Relaxed structures from a DFT study of a Si dangling bond (backed by three Si, a centre of the Pb family) near the interface of Si4O5N2 on Si(001)

They can include metastable forms and reference structures, such as a clean host or a free molecule. Learned potentials proposed many of the starting structures, and made any amorphous part.

A reaction's end (H7N22O54Si154, net moment 1 μB), relaxed in HSE06:
237
Lattice="11.5491 0 0 0 11.5491 0 -0.5436 -0.5228 28.8671" pbc="T T T"
O 10.913 7.279 0.163
O 3.3 11.32 0.34
O 0.39 11.352 0.324
Si 10.299 11.415 0.519
Si 9.299 3.83 0.575
O 5.15 6.03 0.612
Si 4.94 11.248 0.63
Si 2.198 3.562 0.66
Si 4.573 7.539 0.677
Si 5.184 3.29 0.829
Si 9.472 7.443 1
Si 2.273 7.585 1.037
Si 1.843 11.351 1.134
Si 9.564 1.786 1.828
O 5.549 8.074 1.864
Si 5.465 5.237 2.05
Si 1.797 5.523 2.039
Si 9.555 9.573 1.97
Si 5.48 1.46 2.134
Si 1.841 1.83 2.238
Si 9.377 5.513 2.229
Si 5.531 9.666 2.299
Si 1.816 9.424 2.393
Si 7.58 1.721 3.265
Si 11.357 1.861 3.419
Si 7.39 5.602 3.423
Si 11.401 5.558 3.433
Si 7.617 9.652 3.395
Si 3.648 5.563 3.519
Si 11.336 9.454 3.526
Si 3.699 1.726 3.635
Si 3.687 9.57 3.75
Si 7.495 3.648 4.738
Si 7.497 7.61 4.707
Si 7.582 -0.063 4.82
Si 11.353 7.496 4.819
Si 11.362 11.451 4.787
Si 3.699 3.686 4.921
Si 11.377 3.705 4.865
Si 3.697 7.516 4.882
Si 3.639 11.453 5.058
Si 9.404 7.534 6.14
Si 9.476 -0.1 6.194
Si 1.745 3.686 6.239
Si 5.643 3.674 6.218
Si 9.412 3.702 6.164
Si 1.733 7.536 6.191
Si 5.642 7.558 6.188
Si 5.658 11.432 6.222
Si 1.664 -0.109 6.257
Si 9.416 5.63 7.541
Si 1.707 9.48 7.534
Si 5.617 9.489 7.549
Si 9.442 9.484 7.508
Si 1.722 1.786 7.615
Si 5.625 1.771 7.595
Si 9.453 1.798 7.573
Si 1.744 5.63 7.58
Si 5.648 5.627 7.552
Si 3.678 1.76 8.921
Si 7.535 1.767 8.944
Si 3.698 5.639 8.915
Si 7.531 5.628 8.949
Si 11.352 5.637 8.924
Si 3.649 9.505 8.865
Si 7.535 9.5 8.906
Si 11.355 9.493 8.9
Si 11.363 1.787 8.96
Si 3.658 7.606 10.245
Si -0.175 -0.154 10.309
Si 3.659 -0.162 10.28
Si 7.523 -0.148 10.318
Si -0.175 3.704 10.294
Si 3.686 3.685 10.259
Si 7.522 3.684 10.284
Si -0.175 7.595 10.265
Si 7.524 7.588 10.263
Si 9.442 3.646 11.624
Si 1.772 3.675 11.632
Si 5.594 3.689 11.634
Si 1.747 7.579 11.645
Si 9.452 7.614 11.604
Si 5.582 7.667 11.596
Si 1.764 -0.163 11.682
Si 5.565 -0.15 11.659
Si 9.455 -0.146 11.678
Si 9.473 5.631 12.824
Si 5.532 5.707 12.839
Si 1.747 1.769 13.046
Si 5.558 1.762 13.025
Si 1.758 5.611 12.951
Si 9.455 1.76 13.067
Si 1.797 9.476 13.08
Si 5.615 9.528 13.095
Si 9.433 9.494 13.051
Si 7.512 5.787 14.028
Si -0.219 5.488 14.222
Si 3.693 5.705 14.303
Si -0.16 1.73 14.449
Si 7.483 1.728 14.38
Si 3.657 1.839 14.441
Si -0.179 9.434 14.374
Si 3.72 9.486 14.515
Si 7.551 9.627 14.503
Si 7.33 3.87 15.271
Si -0.125 7.393 15.528
Si 7.533 7.55 15.581
Si 3.611 3.84 15.736
Si -0.176 -0.245 15.807
Si 3.725 -0.073 15.823
Si -0.257 3.673 15.794
Si 3.743 7.503 15.868
Si 7.618 -0.015 16.048
Si 9.067 3.871 16.733
Si 5.628 4.454 16.785
Si 9.487 7.084 16.773
Si 5.787 6.805 16.942
Si 1.697 6.906 16.921
Si 1.774 11.146 17.031
Si 1.71 4.417 17.052
Si 5.575 -0.041 17.311
H 1.022 1.652 17.288
H 0.451 2.144 17.363
N 9.291 5.431 17.411
Si 9.675 -0.051 17.478
O 8.299 2.763 17.752
O 5.362 10.112 18.204
O 6.039 3.945 18.326
O 1.379 7.81 18.256
N 5.649 1.344 18.42
N 9.762 7.63 18.412
O 9.468 10.215 18.445
O 1.983 3.711 18.525
O 6.296 6.975 18.498
O 10.196 1.094 18.561
Si 6.903 2.595 18.589
Si 9.697 6.008 18.948
Si 1.849 -0.084 19.358
Si 9.385 8.931 19.422
O 11.126 5.447 19.465
Si 4.428 9.936 19.546
N 3.563 -0.107 19.601
O 3.423 8.659 19.571
Si 1.819 8.357 19.704
Si 4.538 1.319 19.781
N 1.047 1.464 19.913
Si 7.14 7.062 19.882
Si 10.868 1.297 20.041
Si 1.919 3.03 20.002
N 7.8 8.664 20.018
O 7.411 2.305 20.088
N 8.485 5.926 20.128
N 1.203 9.97 20.091
N 3.474 2.514 20.557
O 1.367 7.085 20.695
O 7.555 -0.308 20.822
Si 0.444 5.694 20.818
O 10.374 9.021 20.756
O 5.412 9.708 20.806
O 10.624 -0.024 20.923
O 10.163 2.474 20.912
H 6.139 6.834 20.927
O 1.315 4.277 20.951
Si 7.012 9.739 21.073
Si 7.046 1.185 21.223
Si -0.095 10.174 21.198
N 5.366 1.168 21.327
Si 9.015 5.645 21.733
N 10.75 5.874 22.033
H 2.905 0.508 22.076
Si 3.876 1.604 22.061
O 8.644 4.149 22.214
Si 9.257 2.661 22.267
O 7.987 1.66 22.445
O 8.085 6.682 22.561
O 7.304 9.257 22.604
O 0.53 10.355 22.692
Si 7.217 7.806 23.319
O 5.63 7.424 23.374
O 3.951 2.035 23.633
O 10.158 2.429 23.577
H 1.247 4.728 23.737
Si 10.955 6.165 23.723
O 10.8 7.745 24.088
Si 1.005 10.885 24.174
H 7.075 4.374 24.348
N 0.849 5.456 24.314
O 2.508 -0.059 24.366
O 3.225 8.082 24.351
O 9.636 5.541 24.452
O 0.048 0.545 24.636
Si 4.706 7.507 24.699
Si 3.584 1.039 24.908
N 7.821 7.747 24.922
Si 10.481 1.657 24.954
N 0.881 9.481 25.14
N 7.11 4.951 25.174
Si 8.379 6.09 25.316
O 4.908 0.261 25.42
O 4.609 6.025 25.383
Si 10.909 8.751 25.361
O 9.785 9.902 25.465
O 9.209 0.908 25.618
Si 2.195 8.49 25.555
N 5.372 8.615 25.834
O 10.997 2.77 25.991
Si 1.341 5.539 25.966
Si 7.052 8.829 26.041
N 7.267 10.55 26.038
O 3.046 1.958 26.124
Si 5.739 5.144 26.175
O 1.805 7.064 26.219
Si 8.896 11.008 26.266
O 2.472 4.464 26.39
Si 5.919 -0.086 26.658
O 10.894 7.905 26.731
O 2.955 9.359 26.671
N 5.099 3.676 26.802
N 8.873 6.162 26.938
Si 3.405 3.29 27.012
N -0.002 5.245 27.008
Si 4.45 9.094 27.188
O 6.464 1.295 27.306
Si -0.403 3.608 27.356
O 6.302 6.027 27.426
Si 10.46 6.504 27.427
O 7.452 8.377 27.553
Si 6.07 2.749 27.936
Si 7.633 6.795 27.945
N 5.089 10.536 27.888
O 9.217 11.009 27.858
O 0.711 2.837 28.22
O 4.378 7.895 28.249
O 9.878 3.589 28.322
O 7.425 3.42 28.499
H 1.212 7.293 28.547
N 3.185 2.994 28.727

A reaction's end (H7N22O54Si154, net moment 1 μB), relaxed in HSE06:
237
Lattice="11.5491 0 0 0 11.5491 0 -0.5436 -0.5228 28.8671" pbc="T T T"
O 10.914 7.276 0.158
O 3.3 11.318 0.342
O 0.392 11.351 0.325
Si 10.3 11.414 0.521
Si 9.3 3.828 0.57
O 5.152 6.03 0.613
Si 4.941 11.247 0.632
Si 2.198 3.563 0.663
Si 4.574 7.538 0.677
Si 5.181 3.289 0.829
Si 9.475 7.441 0.998
Si 2.274 7.582 1.038
Si 1.845 11.35 1.136
Si 9.566 1.785 1.828
O 5.552 8.073 1.863
Si 1.799 5.521 2.043
Si 9.557 9.57 1.97
Si 5.481 1.459 2.136
Si 5.467 5.236 2.05
Si 1.844 1.829 2.241
Si 9.382 5.509 2.225
Si 5.533 9.665 2.3
Si 1.817 9.422 2.393
Si 7.582 1.718 3.267
Si 11.358 1.859 3.42
Si 7.394 5.598 3.422
Si 11.403 5.554 3.434
Si 7.62 9.648 3.395
Si 3.651 5.56 3.521
Si 11.338 9.451 3.526
Si 3.701 1.723 3.639
Si 3.688 9.568 3.75
Si 7.498 3.645 4.739
Si 7.5 7.606 4.707
Si 7.585 -0.068 4.821
Si 11.355 7.493 4.818
Si 11.364 11.448 4.787
Si 3.703 3.684 4.925
Si 11.38 3.702 4.867
Si 3.699 7.514 4.883
Si 3.642 11.449 5.061
Si 9.407 7.529 6.14
Si 9.479 -0.106 6.195
Si 1.747 3.682 6.242
Si 5.648 3.67 6.222
Si 9.415 3.698 6.166
Si 1.735 7.532 6.191
Si 5.644 7.555 6.188
Si 5.662 11.426 6.224
Si 1.666 -0.114 6.258
Si 9.42 5.627 7.542
Si 1.707 9.474 7.536
Si 9.447 9.478 7.509
Si 1.724 1.78 7.616
Si 5.63 1.765 7.598
Si 9.457 1.792 7.573
Si 1.746 5.627 7.582
Si 5.651 5.627 7.555
Si 5.62 9.482 7.553
Si 3.681 1.753 8.921
Si 7.541 1.76 8.945
Si 3.7 5.634 8.916
Si 7.536 5.631 8.95
Si 11.355 5.631 8.928
Si 3.648 9.499 8.866
Si 7.543 9.491 8.908
Si 11.357 9.485 8.906
Si 11.366 1.78 8.962
Si 3.66 7.601 10.247
Si -0.174 -0.161 10.313
Si 3.658 -0.168 10.283
Si 7.529 -0.16 10.318
Si -0.172 3.698 10.296
Si 3.687 3.679 10.258
Si 7.526 3.685 10.275
Si -0.172 7.586 10.274
Si 7.539 7.585 10.277
Si 9.44 3.647 11.616
Si 1.775 3.662 11.634
Si 5.601 3.686 11.624
Si 9.467 7.609 11.633
Si 5.586 7.668 11.594
Si 1.763 -0.168 11.688
Si 5.568 -0.158 11.654
Si 9.457 -0.154 11.683
Si 1.75 7.565 11.652
Si 9.494 5.612 12.847
Si 5.542 5.704 12.827
Si 5.561 1.759 13.009
Si 1.769 5.59 12.959
Si 1.742 1.762 13.059
Si 9.44 1.765 13.05
Si 1.803 9.464 13.08
Si 5.625 9.525 13.098
Si 9.454 9.497 13.079
Si 7.516 5.786 14.023
Si -0.193 5.447 14.249
Si 3.711 5.682 14.297
Si -0.193 1.708 14.432
Si 7.476 1.724 14.375
Si 3.673 1.81 14.43
Si -0.15 9.425 14.409
Si 3.724 9.462 14.507
Si 7.558 9.628 14.512
Si 7.285 3.869 15.252
Si -0.116 7.36 15.53
Si 7.538 7.545 15.579
Si 3.626 3.815 15.725
Si -0.187 -0.224 15.812
Si 3.738 -0.108 15.803
Si 3.756 7.484 15.853
Si -0.272 3.495 15.967
Si 7.614 -0.011 16.055
Si 9.011 3.871 16.712
Si 5.615 4.456 16.788
Si 9.49 7.071 16.772
Si 5.792 6.803 16.942
Si 1.713 6.912 16.914
Si 1.758 0.181 17.011
H 1.81 1.678 17.015
Si 1.767 4.435 17.062
Si 5.568 -0.038 17.31
H -0.146 2.679 17.268
N 9.278 5.418 17.408
Si 9.665 -0.047 17.48
O 8.269 2.755 17.741
O 1.394 7.868 18.215
O 5.349 10.12 18.21
O 6.025 3.949 18.328
N 5.63 1.348 18.42
N 9.757 7.619 18.411
O 9.461 10.202 18.426
O 2.016 3.748 18.541
O 6.293 6.98 18.498
O 10.179 1.08 18.579
Si 6.883 2.596 18.59
Si 9.683 5.996 18.947
Si 1.838 -0.044 19.347
Si 9.383 8.928 19.414
O 11.114 5.441 19.461
N 3.551 -0.096 19.611
O 3.416 8.675 19.579
Si 4.421 9.95 19.557
Si 1.809 8.384 19.681
Si 4.528 1.327 19.787
N 1.033 1.502 19.919
Si 7.134 7.067 19.884
Si 10.858 1.317 20.049
Si 1.918 3.053 20.01
N 7.799 8.667 20.019
N 1.185 9.999 20.042
O 7.396 2.311 20.087
N 8.473 5.924 20.128
N 3.47 2.524 20.567
O 1.344 7.108 20.66
O 10.377 9.034 20.744
O 7.553 -0.3 20.822
Si 0.434 5.709 20.809
O 5.411 9.716 20.81
O 10.629 -0.002 20.943
O 10.144 2.49 20.913
H 6.13 6.843 20.927
O 1.315 4.304 20.957
Si 7.012 9.745 21.074
Si 7.038 1.19 21.224
Si -0.092 10.189 21.18
N 5.358 1.169 21.331
Si 9.008 5.651 21.734
N 10.743 5.886 22.027
H 2.895 0.518 22.082
Si 3.87 1.611 22.067
O 8.633 4.16 22.224
Si 9.244 2.671 22.272
O 7.974 1.669 22.448
O 8.082 6.693 22.558
O 7.304 9.265 22.605
O 0.558 10.343 22.669
Si 7.215 7.814 23.32
O 5.628 7.431 23.373
O 3.95 2.038 23.639
O 10.148 2.436 23.579
H 1.253 4.744 23.723
Si 10.951 6.171 23.718
O 10.794 7.751 24.083
Si 1.009 10.88 24.158
H 7.073 4.378 24.344
N 0.846 5.46 24.308
O 3.225 8.084 24.349
O 2.507 -0.059 24.367
O 9.634 5.546 24.448
O 0.04 0.537 24.605
Si 4.705 7.51 24.699
Si 3.583 1.039 24.911
Si 10.483 1.653 24.947
N 7.818 7.75 24.922
N 0.88 9.481 25.132
N 7.108 4.953 25.172
Si 8.377 6.093 25.314
O 4.907 0.26 25.422
O 4.608 6.027 25.381
Si 10.908 8.752 25.358
O 9.784 9.902 25.468
O 9.214 0.907 25.621
Si 2.192 8.49 25.553
N 5.37 8.618 25.835
O 11.015 2.758 25.986
Si 1.339 5.538 25.96
Si 7.05 8.831 26.043
N 7.266 10.552 26.041
O 3.044 1.956 26.129
Si 5.738 5.145 26.174
O 1.804 7.063 26.216
Si 8.896 11.008 26.268
O 2.47 4.462 26.385
Si 5.918 -0.085 26.66
O 10.896 7.903 26.727
O 2.951 9.358 26.671
N 5.097 3.678 26.802
N 8.871 6.164 26.936
Si 3.403 3.291 27.012
N -0.005 5.241 27.001
Si 4.447 9.095 27.188
O 6.463 1.296 27.306
Si -0.402 3.602 27.35
O 6.302 6.027 27.425
Si 10.46 6.502 27.423
O 7.45 8.377 27.555
Si 6.067 2.75 27.936
Si 7.632 6.795 27.944
N 5.087 10.537 27.889
O 9.217 11.009 27.86
O 0.708 2.839 28.226
O 4.376 7.896 28.25
O 9.87 3.578 28.305
O 7.42 3.421 28.503
H 1.213 7.287 28.547
N 3.183 2.995 28.727
